Relaxed structures from a DFT study of Hg at the Σ9 (221)[1-10] symmetric tilt grain boundary in fcc Al

They can include metastable forms and reference structures, such as a clean host or a free molecule. Learned potentials proposed many of the starting structures, and made any amorphous part.

A periodic cell (Al159Hg), relaxed in r2SCAN with the first 24 atoms held:
160
Lattice="5.6493 8.4739 0 -5.6493 8.4739 0 0 0 27.4656" pbc="T T T"
Al -1.412 5.202 0.599
Al 1.412 5.202 0.599
Al -1.412 13.676 0.599
Al 1.412 13.676 0.599
Al -2.824 7.484 1.236
Al 0 7.484 1.236
Al 2.824 7.484 1.236
Al 0 15.958 1.236
Al -4.237 9.915 1.793
Al -1.412 9.915 1.793
Al 1.412 9.915 1.793
Al 4.237 9.915 1.793
Al -2.824 5.678 25.673
Al 0 5.678 25.673
Al 2.824 5.678 25.673
Al 0 14.152 25.673
Al -1.412 3.247 26.23
Al 1.412 3.247 26.23
Al -1.412 11.721 26.23
Al 1.412 11.721 26.23
Al 0 0.965 26.867
Al -2.825 9.439 26.867
Al 0 9.439 26.867
Al 2.825 9.439 26.867
Al -0.003 3.745 2.502
Al -2.827 12.219 2.502
Al -0.001 12.219 2.503
Al 2.823 12.219 2.502
Al -1.415 6.106 3.24
Al 1.41 6.106 3.238
Al -1.414 14.58 3.239
Al 1.411 14.58 3.243
Al -0.003 0.013 3.836
Al -2.828 8.487 3.836
Al -0.004 8.487 3.835
Al 2.82 8.489 3.834
Al -1.419 2.345 4.515
Al 1.408 2.343 4.516
Al -1.416 10.818 4.515
Al 1.408 10.819 4.514
Al -2.829 4.693 5.192
Al -0.006 4.689 5.189
Al 2.82 4.688 5.184
Al -0.004 13.165 5.191
Al 1.403 7.07 5.849
Al 4.23 7.07 5.848
Al -4.244 7.068 5.856
Al -1.419 7.069 5.855
Al -0.011 0.943 6.509
Al -2.834 9.414 6.513
Al -0.009 9.418 6.508
Al 2.814 9.42 6.51
Al -1.423 3.295 7.184
Al 1.403 3.289 7.18
Al -1.423 11.764 7.18
Al 1.402 11.769 7.184
Al -0.012 5.639 7.848
Al 2.811 5.635 7.831
Al -0.014 14.115 7.849
Al -2.837 5.638 7.851
Al -4.25 8.02 8.516
Al -1.429 8.02 8.514
Al 1.398 8.021 8.503
Al 4.221 8.023 8.504
Al -0.01 1.895 9.172
Al -2.84 10.366 9.185
Al -0.02 10.369 9.172
Al 2.809 10.37 9.173
Al -1.427 4.222 9.868
Al 1.393 4.215 9.857
Al -1.427 12.691 9.857
Al 1.396 12.697 9.868
Al 2.808 6.585 10.427
Al -2.843 6.6 10.473
Al -0.023 6.604 10.463
Al -0.014 15.08 10.464
Al -4.255 8.963 11.202
Al -1.431 8.965 11.203
Al 1.38 8.976 11.162
Al 4.233 8.974 11.159
Al -0.025 2.78 11.914
Al -2.844 11.267 11.914
Al -0.01 11.256 11.915
Al 2.808 11.275 11.898
Al 1.365 5.186 12.439
Al -1.402 13.662 12.44
Al -1.432 5.217 12.488
Al 1.394 13.692 12.487
Al -2.846 7.499 13.119
Al -0.072 7.507 13.126
Al 0.028 15.98 13.125
Hg 2.803 7.515 13.163
Al -1.426 3.253 14.315
Al 1.403 3.278 14.317
Al 1.404 11.727 14.316
Al -1.425 11.754 14.317
Al -0.001 0.99 14.975
Al -2.838 9.462 14.956
Al -0.026 9.463 14.976
Al 2.811 9.48 15.017
Al -4.25 7.03 15.524
Al -1.432 7.032 15.524
Al 1.368 7.047 15.592
Al 4.245 7.044 15.591
Al -2.837 4.723 16.229
Al -0.014 4.724 16.233
Al 2.811 4.734 16.248
Al -0.011 13.196 16.236
Al -1.421 2.372 16.992
Al 1.401 2.368 16.977
Al -1.43 10.842 16.978
Al 1.394 10.847 16.993
Al -2.838 8.463 17.572
Al -0.018 8.468 17.592
Al 2.813 8.465 17.594
Al 5.643 8.469 17.593
Al -1.423 6.126 18.256
Al 1.401 6.124 18.279
Al -1.423 14.597 18.279
Al 1.401 14.6 18.256
Al -0.01 3.786 18.936
Al -2.836 12.259 18.936
Al -0.012 12.258 18.938
Al 2.813 12.261 18.936
Al -4.244 9.887 19.607
Al -1.426 9.887 19.608
Al 1.402 9.886 19.612
Al 4.227 9.885 19.61
Al -2.833 7.534 20.265
Al -0.01 7.535 20.27
Al 2.817 7.535 20.273
Al -0.007 16.007 20.27
Al -1.419 5.185 20.938
Al 1.406 5.182 20.942
Al -1.421 13.656 20.942
Al 1.404 13.658 20.938
Al -0.004 2.833 21.6
Al -2.829 11.308 21.601
Al -0.005 11.309 21.601
Al 2.82 11.307 21.601
Al -4.241 8.933 22.267
Al -1.417 8.934 22.267
Al 1.408 8.933 22.271
Al 4.235 8.933 22.27
Al -2.83 6.591 22.942
Al -0.005 6.589 22.942
Al 2.82 6.588 22.942
Al -0.005 15.063 22.942
Al -1.416 4.253 23.625
Al 1.41 4.252 23.626
Al -1.416 12.726 23.625
Al 1.408 12.728 23.625
Al 0 1.874 24.222
Al -2.825 10.349 24.221
Al -0.001 10.349 24.221
Al 2.825 10.349 24.221
Al -4.238 7.984 24.958
Al -1.414 7.984 24.959
Al 1.41 7.983 24.96
Al 4.236 7.984 24.959

A periodic cell (Al159Hg), relaxed in r2SCAN with the first 24 atoms held:
160
Lattice="5.6493 8.4739 0 -5.6493 8.4739 0 0 0 27.4656" pbc="T T T"
Al -1.412 5.202 0.599
Al 1.412 5.202 0.599
Al -1.412 13.676 0.599
Al 1.412 13.676 0.599
Al -2.824 7.484 1.236
Al 0 7.484 1.236
Al 2.824 7.484 1.236
Al 0 15.958 1.236
Al -4.237 9.915 1.793
Al -1.412 9.915 1.793
Al 1.412 9.915 1.793
Al 4.237 9.915 1.793
Al -2.824 5.678 25.673
Al 0 5.678 25.673
Al 2.824 5.678 25.673
Al 0 14.152 25.673
Al -1.412 3.247 26.23
Al 1.412 3.247 26.23
Al -1.412 11.721 26.23
Al 1.412 11.721 26.23
Al 0 0.965 26.867
Al -2.825 9.439 26.867
Al 0 9.439 26.867
Al 2.825 9.439 26.867
Al -0.002 3.743 2.504
Al -2.828 12.219 2.503
Al -0.001 12.218 2.504
Al 2.823 12.218 2.506
Al -1.415 6.106 3.242
Al 1.409 6.106 3.24
Al -1.415 14.582 3.24
Al 1.41 14.58 3.241
Al -0.005 0.017 3.837
Al -2.829 8.489 3.838
Al -0.004 8.489 3.837
Al 2.821 8.492 3.837
Al -1.418 2.347 4.52
Al 1.405 2.345 4.519
Al -1.419 10.819 4.515
Al 1.407 10.82 4.519
Al -2.83 4.691 5.195
Al -0.007 4.691 5.194
Al 2.817 4.691 5.191
Al -0.006 13.166 5.191
Al -4.246 7.072 5.85
Al -1.422 7.069 5.855
Al 1.402 7.073 5.851
Al 4.226 7.075 5.851
Al -0.012 0.948 6.514
Al -2.836 9.42 6.511
Al -0.012 9.421 6.512
Al 2.813 9.423 6.515
Al -1.425 3.294 7.196
Al 1.401 3.296 7.195
Al -1.425 11.768 7.182
Al 1.398 11.771 7.194
Al 2.811 5.646 7.845
Al -0.016 14.12 7.846
Al -2.841 5.64 7.854
Al -0.013 5.64 7.854
Al -4.251 8.024 8.5
Al -1.431 8.021 8.506
Al 1.388 8.026 8.499
Al 4.219 8.025 8.507
Al -0.016 1.898 9.192
Al -2.84 10.37 9.184
Al -0.022 10.37 9.184
Al 2.805 10.373 9.191
Al -1.431 12.693 9.848
Al -1.432 4.226 9.879
Al 1.397 4.225 9.887
Al 1.387 12.699 9.886
Al 2.784 6.621 10.448
Al -0.005 15.094 10.447
Al -2.842 6.604 10.465
Al -0.026 6.605 10.466
Al -4.258 8.961 11.177
Al -1.435 8.958 11.186
Al 1.389 8.963 11.179
Al 4.215 8.973 11.196
Al -0.016 2.803 11.925
Al -2.857 11.225 11.928
Al -0.008 11.23 11.925
Al 2.803 11.278 11.922
Al -1.436 5.237 12.49
Al 1.346 5.244 12.507
Al 1.429 13.715 12.502
Hg -1.441 13.739 12.605
Al -2.847 7.524 13.111
Al -0.032 7.524 13.111
Al 2.768 7.584 13.123
Al 0.002 16.057 13.123
Al -1.424 3.267 14.32
Al 1.402 3.264 14.328
Al 1.4 11.738 14.325
Al -1.423 11.699 14.352
Al -0.013 0.997 14.991
Al -2.845 9.441 14.978
Al -0.005 9.441 14.976
Al 2.815 9.471 14.991
Al -4.258 7.014 15.51
Al -1.429 7.016 15.508
Al 1.399 7.014 15.51
Al 4.219 7.048 15.545
Al -2.836 4.719 16.239
Al -0.011 4.719 16.238
Al 2.816 4.716 16.249
Al -0.014 13.191 16.25
Al -1.424 2.365 16.988
Al 1.403 2.36 16.986
Al -1.424 10.818 16.992
Al 1.397 10.833 16.986
Al -2.836 8.445 17.577
Al -0.01 8.445 17.576
Al 2.81 8.455 17.582
Al -0.009 16.928 17.582
Al -1.42 6.117 18.258
Al 1.404 6.117 18.259
Al -1.422 14.592 18.268
Al 1.403 14.59 18.258
Al -0.008 3.778 18.937
Al -2.833 12.249 18.935
Al -0.012 12.248 18.936
Al 2.814 12.251 18.938
Al -4.243 9.874 19.604
Al -1.421 9.872 19.607
Al 1.401 9.876 19.605
Al 4.228 9.874 19.605
Al -2.831 7.526 20.265
Al -0.007 7.526 20.265
Al 2.817 7.525 20.266
Al -0.006 15.999 20.265
Al -1.418 5.179 20.937
Al 1.407 5.178 20.937
Al -1.418 13.649 20.937
Al 1.406 13.652 20.937
Al -0.003 2.827 21.598
Al -2.827 11.3 21.598
Al -0.003 11.301 21.599
Al 2.821 11.3 21.6
Al -4.239 8.925 22.267
Al -1.415 8.926 22.267
Al 1.41 8.926 22.268
Al 4.234 8.925 22.267
Al -2.829 6.584 22.941
Al -0.004 6.584 22.941
Al 2.82 6.584 22.94
Al -0.004 15.057 22.941
Al -1.415 4.25 23.624
Al 1.41 4.25 23.625
Al -1.414 12.723 23.624
Al 1.411 12.724 23.624
Al 0 1.871 24.221
Al -2.824 10.346 24.22
Al 0.001 10.345 24.219
Al 2.824 10.346 24.221
Al -4.238 7.982 24.958
Al -1.414 7.983 24.957
Al 1.411 7.982 24.957
Al 4.235 7.983 24.958

A periodic cell (Al159Hg), relaxed in r2SCAN with the first 24 atoms held:
160
Lattice="5.6493 8.4739 0 -5.6493 8.4739 0 0 0 27.4656" pbc="T T T"
Al -1.412 5.202 0.599
Al 1.412 5.202 0.599
Al -1.412 13.676 0.599
Al 1.412 13.676 0.599
Al -2.824 7.484 1.236
Al 0 7.484 1.236
Al 2.824 7.484 1.236
Al 0 15.958 1.236
Al -4.237 9.915 1.793
Al -1.412 9.915 1.793
Al 1.412 9.915 1.793
Al 4.237 9.915 1.793
Al -2.824 5.678 25.673
Al 0 5.678 25.673
Al 2.824 5.678 25.673
Al 0 14.152 25.673
Al -1.412 3.247 26.23
Al 1.412 3.247 26.23
Al -1.412 11.721 26.23
Al 1.412 11.721 26.23
Al 0 0.965 26.867
Al -2.825 9.439 26.867
Al 0 9.439 26.867
Al 2.825 9.439 26.867
Al -0.001 3.743 2.504
Al -2.826 12.216 2.502
Al -0.002 12.215 2.503
Al 2.824 12.215 2.503
Al -1.413 6.103 3.239
Al 1.411 6.107 3.24
Al -1.415 14.581 3.24
Al 1.412 14.577 3.239
Al -0.004 0.012 3.836
Al -2.829 8.485 3.834
Al -0.003 8.486 3.837
Al 2.822 8.486 3.839
Al -1.417 2.337 4.519
Al 1.406 2.34 4.515
Al -1.417 10.814 4.514
Al 1.409 10.81 4.52
Al -2.828 4.68 5.191
Al -0.004 4.685 5.188
Al 2.819 4.688 5.184
Al -0.003 13.158 5.19
Al -4.244 7.062 5.844
Al -1.418 7.062 5.846
Al 1.405 7.065 5.856
Al 4.229 7.065 5.855
Al -0.012 0.938 6.517
Al -2.834 9.409 6.503
Al -0.009 9.413 6.519
Al 2.815 9.409 6.521
Al -1.422 3.283 7.193
Al 1.404 3.289 7.178
Al -1.423 11.764 7.178
Al 1.402 11.758 7.193
Al -2.837 5.628 7.845
Al -0.009 5.628 7.846
Al 2.813 5.635 7.844
Al -0.014 14.1 7.847
Al -4.255 7.999 8.493
Al -1.426 8.001 8.494
Al 1.4 8.008 8.521
Al 4.221 8.006 8.522
Al -2.84 10.351 9.148
Al -0.014 1.887 9.189
Al -0.016 10.361 9.192
Al 2.811 10.353 9.197
Al -1.432 4.215 9.868
Al 1.397 4.215 9.863
Al -1.425 12.688 9.859
Al 1.4 12.686 9.868
Al -2.843 6.582 10.46
Al -0.007 6.569 10.464
Al 2.809 6.569 10.486
Al -0.026 15.041 10.461
Al -4.3 8.874 11.138
Al -1.386 8.88 11.139
Al 1.399 8.954 11.207
Al 4.215 8.954 11.208
Al -0.058 2.809 11.917
Al 0.022 11.279 11.915
Al 2.808 11.271 11.925
Hg -2.847 11.008 12.085
Al -1.44 5.234 12.487
Al 1.369 5.25 12.512
Al -1.405 13.725 12.511
Al 1.403 13.709 12.485
Al -2.845 7.516 13.117
Al -0.031 7.524 13.121
Al 2.805 7.512 13.126
Al -0.011 15.996 13.122
Al -1.424 3.283 14.327
Al 1.402 11.757 14.326
Al 1.364 3.317 14.377
Al -1.39 11.791 14.376
Al -0.014 0.997 14.963
Al -2.839 9.468 14.996
Al -0.013 9.473 14.96
Al 2.811 9.472 14.956
Al -4.25 7.04 15.517
Al -1.433 7.04 15.519
Al 1.393 7.038 15.511
Al 4.222 7.038 15.512
Al -2.838 4.737 16.245
Al -0.026 4.744 16.267
Al 2.811 4.739 16.254
Al 0 13.219 16.268
Al -1.429 2.369 16.977
Al 1.397 2.371 16.991
Al -1.426 10.843 16.992
Al 1.398 10.843 16.977
Al -2.837 8.464 17.584
Al -0.014 8.464 17.569
Al 2.811 8.464 17.566
Al 5.638 8.465 17.571
Al -1.425 6.133 18.267
Al 1.402 6.135 18.264
Al -1.423 14.607 18.265
Al 1.404 14.607 18.267
Al -0.014 3.787 18.941
Al -2.837 12.261 18.94
Al -0.01 12.261 18.943
Al 2.812 12.26 18.936
Al -4.249 9.885 19.608
Al -1.422 9.884 19.607
Al 1.401 9.886 19.6
Al 4.226 9.886 19.6
Al -2.833 7.536 20.27
Al -0.008 7.535 20.264
Al 2.816 7.536 20.264
Al -0.009 16.009 20.265
Al -1.421 5.186 20.937
Al 1.405 5.185 20.939
Al -1.42 13.66 20.94
Al 1.405 13.66 20.939
Al -0.006 2.835 21.6
Al -2.83 11.309 21.6
Al -0.005 11.308 21.601
Al 2.818 11.308 21.598
Al -4.24 8.933 22.268
Al -1.415 8.933 22.268
Al 1.408 8.933 22.266
Al 4.234 8.934 22.267
Al -2.83 6.591 22.942
Al -0.005 6.591 22.94
Al 2.82 6.59 22.942
Al -0.005 15.063 22.941
Al -1.416 4.255 23.623
Al 1.409 4.254 23.624
Al -1.416 12.729 23.624
Al 1.408 12.729 23.624
Al 0 1.877 24.221
Al -2.825 10.349 24.219
Al -0.001 10.349 24.221
Al 2.823 10.35 24.22
Al -4.239 7.984 24.958
Al -1.413 7.985 24.958
Al 1.41 7.984 24.958
Al 4.235 7.984 24.959

A periodic cell (Al159Hg), relaxed in r2SCAN with the first 24 atoms held:
160
Lattice="5.6493 8.4739 0 -5.6493 8.4739 0 0 0 27.4656" pbc="T T T"
Al -1.412 5.202 0.599
Al 1.412 5.202 0.599
Al -1.412 13.676 0.599
Al 1.412 13.676 0.599
Al -2.824 7.484 1.236
Al 0 7.484 1.236
Al 2.824 7.484 1.236
Al 0 15.958 1.236
Al -4.237 9.915 1.793
Al -1.412 9.915 1.793
Al 1.412 9.915 1.793
Al 4.237 9.915 1.793
Al -2.824 5.678 25.673
Al 0 5.678 25.673
Al 2.824 5.678 25.673
Al 0 14.152 25.673
Al -1.412 3.247 26.23
Al 1.412 3.247 26.23
Al -1.412 11.721 26.23
Al 1.412 11.721 26.23
Al 0 0.965 26.867
Al -2.825 9.439 26.867
Al 0 9.439 26.867
Al 2.825 9.439 26.867
Al -0.001 3.746 2.504
Al -2.825 12.221 2.502
Al -0.002 12.22 2.504
Al 2.824 12.219 2.505
Al -1.414 6.108 3.239
Al 1.412 6.11 3.244
Al -1.414 14.585 3.243
Al 1.41 14.584 3.243
Al -0.003 0.016 3.84
Al -2.829 8.492 3.837
Al -0.002 8.492 3.837
Al 2.823 8.49 3.84
Al -1.416 2.344 4.519
Al 1.408 2.348 4.514
Al -1.417 10.824 4.513
Al 1.409 10.82 4.516
Al -2.827 4.692 5.19
Al -0.005 4.693 5.191
Al 2.822 4.695 5.192
Al -0.005 13.168 5.192
Al -1.419 7.073 5.849
Al -4.242 7.075 5.86
Al 1.404 7.075 5.86
Al 4.23 7.074 5.862
Al -0.007 0.947 6.521
Al -2.833 9.427 6.508
Al -0.01 9.427 6.509
Al 2.814 9.42 6.521
Al -1.422 3.293 7.186
Al 1.399 3.301 7.181
Al -1.421 11.776 7.184
Al 1.405 11.772 7.182
Al -2.835 5.641 7.846
Al -0.013 5.641 7.847
Al 2.811 5.648 7.854
Al -0.009 14.122 7.855
Al -4.246 8.028 8.527
Al -1.426 8.017 8.49
Al 1.393 8.029 8.528
Al 4.223 8.025 8.524
Al -0.016 1.9 9.189
Al -2.848 10.387 9.166
Al -0.004 10.387 9.162
Al 2.812 10.373 9.187
Al -1.428 4.223 9.865
Al 1.392 4.23 9.86
Al -1.427 12.71 9.866
Al 1.402 12.703 9.859
Al -2.852 6.579 10.465
Al -0.006 6.586 10.467
Al 2.81 6.607 10.477
Al -0.019 15.079 10.477
Al -4.294 8.975 11.219
Al 1.434 8.971 11.215
Al 4.219 8.971 11.211
Hg -1.435 9.035 11.386
Al -0.021 2.812 11.913
Al 2.811 11.287 11.911
Al -2.878 11.36 11.91
Al 0.017 11.361 11.91
Al -1.431 5.224 12.482
Al 1.396 5.237 12.486
Al -1.43 13.717 12.504
Al 1.392 13.709 12.489
Al 2.805 7.512 13.129
Al -0.02 15.987 13.128
Al -2.878 7.454 13.183
Al 0.011 7.457 13.18
Al -1.423 3.256 14.315
Al 1.402 3.25 14.316
Al -1.426 11.721 14.317
Al 1.398 11.723 14.315
Al -0.015 0.976 14.971
Al -2.842 9.44 14.993
Al -0.011 9.44 14.993
Al 2.814 9.449 14.973
Al -4.268 7.018 15.546
Al -1.429 7.025 15.535
Al 1.409 7.017 15.547
Al 4.22 7.014 15.514
Al -2.837 4.715 16.232
Al -0.014 4.714 16.235
Al 2.812 4.706 16.232
Al -0.015 13.181 16.23
Al -1.426 2.354 16.977
Al 1.396 2.352 16.98
Al -1.427 10.826 16.986
Al 1.401 10.825 16.98
Al -2.838 8.445 17.585
Al -0.012 8.445 17.586
Al 2.815 8.448 17.581
Al -0.016 16.922 17.58
Al -1.422 6.109 18.261
Al 1.401 6.108 18.262
Al -1.423 14.583 18.255
Al 1.402 14.584 18.259
Al -0.013 3.771 18.934
Al -2.838 12.244 18.932
Al -0.011 12.243 18.931
Al 2.812 12.245 18.933
Al -4.248 9.873 19.603
Al -1.423 9.871 19.604
Al 1.402 9.872 19.603
Al 4.226 9.874 19.604
Al -2.833 7.521 20.265
Al -0.008 7.52 20.265
Al 2.817 7.521 20.265
Al -0.008 15.996 20.265
Al -1.42 5.173 20.935
Al 1.404 5.172 20.937
Al -1.42 13.646 20.936
Al 1.406 13.646 20.936
Al -0.005 2.826 21.597
Al -2.83 11.298 21.596
Al -0.005 11.297 21.596
Al 2.819 11.298 21.597
Al -4.239 8.925 22.266
Al -1.415 8.925 22.267
Al 1.409 8.924 22.266
Al 4.234 8.925 22.266
Al -2.829 6.581 22.94
Al -0.004 6.581 22.94
Al 2.82 6.583 22.941
Al -0.005 15.057 22.942
Al -1.415 4.248 23.622
Al 1.409 4.248 23.623
Al -1.416 12.722 23.624
Al 1.409 12.721 23.623
Al -0.001 1.87 24.219
Al -2.826 10.345 24.219
Al 0 10.344 24.219
Al 2.824 10.344 24.219
Al -4.238 7.981 24.958
Al -1.414 7.982 24.957
Al 1.411 7.981 24.957
Al 4.236 7.981 24.958

A periodic cell (Al159Hg), relaxed in r2SCAN with the first 24 atoms held:
160
Lattice="5.6493 8.4739 0 -5.6493 8.4739 0 0 0 27.4656" pbc="T T T"
Al -1.412 5.202 0.599
Al 1.412 5.202 0.599
Al -1.412 13.676 0.599
Al 1.412 13.676 0.599
Al -2.824 7.484 1.236
Al 0 7.484 1.236
Al 2.824 7.484 1.236
Al 0 15.958 1.236
Al -4.237 9.915 1.793
Al -1.412 9.915 1.793
Al 1.412 9.915 1.793
Al 4.237 9.915 1.793
Al -2.824 5.678 25.673
Al 0 5.678 25.673
Al 2.824 5.678 25.673
Al 0 14.152 25.673
Al -1.412 3.247 26.23
Al 1.412 3.247 26.23
Al -1.412 11.721 26.23
Al 1.412 11.721 26.23
Al 0 0.965 26.867
Al -2.825 9.439 26.867
Al 0 9.439 26.867
Al 2.825 9.439 26.867
Al -0.002 3.743 2.509
Al -2.827 12.219 2.503
Al 0.001 12.219 2.503
Al 2.824 12.216 2.509
Al -1.413 6.104 3.245
Al 1.41 6.107 3.239
Al -1.414 14.585 3.24
Al 1.413 14.581 3.239
Al -0.004 0.017 3.838
Al -2.826 8.488 3.838
Al -0.002 8.489 3.838
Al 2.824 8.492 3.838
Al -1.416 2.343 4.527
Al 1.408 2.345 4.525
Al -1.417 10.817 4.51
Al 1.409 10.82 4.525
Al -2.827 4.687 5.199
Al -0.005 4.689 5.198
Al 2.819 4.694 5.188
Al -0.003 13.169 5.188
Al -4.239 7.073 5.848
Al 1.399 7.075 5.846
Al -1.421 7.069 5.856
Al 4.229 7.073 5.853
Al -0.01 0.941 6.526
Al -2.834 9.415 6.518
Al -0.011 9.415 6.518
Al 2.815 9.416 6.524
Al -1.421 3.288 7.203
Al 1.402 3.292 7.201
Al -1.423 11.759 7.152
Al 1.401 11.768 7.2
Al 2.795 5.661 7.828
Al 0.008 14.136 7.823
Al -2.833 5.639 7.857
Al -0.015 5.64 7.858
Al -4.25 8.01 8.51
Al -1.426 8.016 8.515
Al 1.4 8.01 8.513
Al 4.224 8.012 8.524
Al -0.015 1.884 9.2
Al -2.86 10.328 9.18
Al 0.006 10.333 9.185
Al 2.812 10.361 9.2
Al -1.427 4.221 9.883
Al 1.354 4.224 9.892
Hg -1.424 12.688 9.942
Al 1.444 12.693 9.892
Al -2.841 6.608 10.476
Al -0.018 6.606 10.475
Al 2.786 6.638 10.493
Al 0.004 15.118 10.498
Al -4.25 8.976 11.208
Al -1.429 8.963 11.207
Al 1.392 8.975 11.205
Al 4.22 8.98 11.217
Al -0.014 2.806 11.937
Al 2.809 11.278 11.935
Al -2.859 11.221 12.015
Al 0.001 11.218 12.014
Al -1.427 5.226 12.495
Al 1.394 5.227 12.504
Al 1.399 13.707 12.509
Al -1.429 13.737 12.609
Al -2.843 7.509 13.117
Al -0.021 7.505 13.12
Al 2.799 7.533 13.121
Al -0.011 16.011 13.119
Al -1.422 3.265 14.332
Al -1.423 11.726 14.348
Al 1.388 3.271 14.352
Al 1.416 11.742 14.352
Al -0.015 0.982 14.978
Al -2.841 9.453 14.961
Al -0.007 9.451 14.963
Al 2.816 9.455 14.979
Al -4.252 7.018 15.509
Al -1.428 7.022 15.512
Al 1.397 7.019 15.513
Al 4.222 7.016 15.504
Al -0.016 4.723 16.249
Al 2.811 4.717 16.245
Al -0.011 13.19 16.247
Al -2.834 4.722 16.25
Al -1.426 2.356 16.986
Al 1.401 2.353 16.985
Al -1.424 10.821 16.985
Al 1.399 10.824 16.986
Al -2.836 8.447 17.57
Al -0.011 8.446 17.571
Al 2.815 8.444 17.575
Al -0.012 16.917 17.574
Al -1.422 6.119 18.26
Al 1.403 6.117 18.258
Al -1.422 14.589 18.257
Al 1.402 14.59 18.259
Al -0.01 3.774 18.936
Al -2.835 12.248 18.935
Al -0.011 12.247 18.936
Al 2.812 12.248 18.938
Al -4.244 9.871 19.602
Al -1.421 9.871 19.602
Al 1.403 9.871 19.603
Al 4.227 9.871 19.604
Al -2.833 7.524 20.263
Al -0.007 7.524 20.263
Al 2.817 7.522 20.264
Al -0.007 15.995 20.264
Al -1.42 5.177 20.936
Al 1.407 5.177 20.936
Al -1.418 13.65 20.936
Al 1.405 13.649 20.936
Al -0.004 2.825 21.598
Al -2.829 11.299 21.597
Al -0.002 11.299 21.597
Al 2.82 11.298 21.598
Al -4.239 8.925 22.266
Al -1.415 8.926 22.266
Al 1.409 8.925 22.266
Al 4.234 8.925 22.267
Al -2.83 6.583 22.94
Al -0.005 6.583 22.94
Al 2.821 6.583 22.94
Al -0.003 15.057 22.941
Al -1.415 4.25 23.623
Al 1.409 4.25 23.625
Al -1.415 12.723 23.623
Al 1.41 12.723 23.622
Al 0.001 1.872 24.22
Al -2.824 10.345 24.219
Al 0.001 10.346 24.218
Al 2.825 10.346 24.22
Al -4.239 7.983 24.959
Al -1.413 7.983 24.958
Al 1.411 7.983 24.957
Al 4.236 7.982 24.957
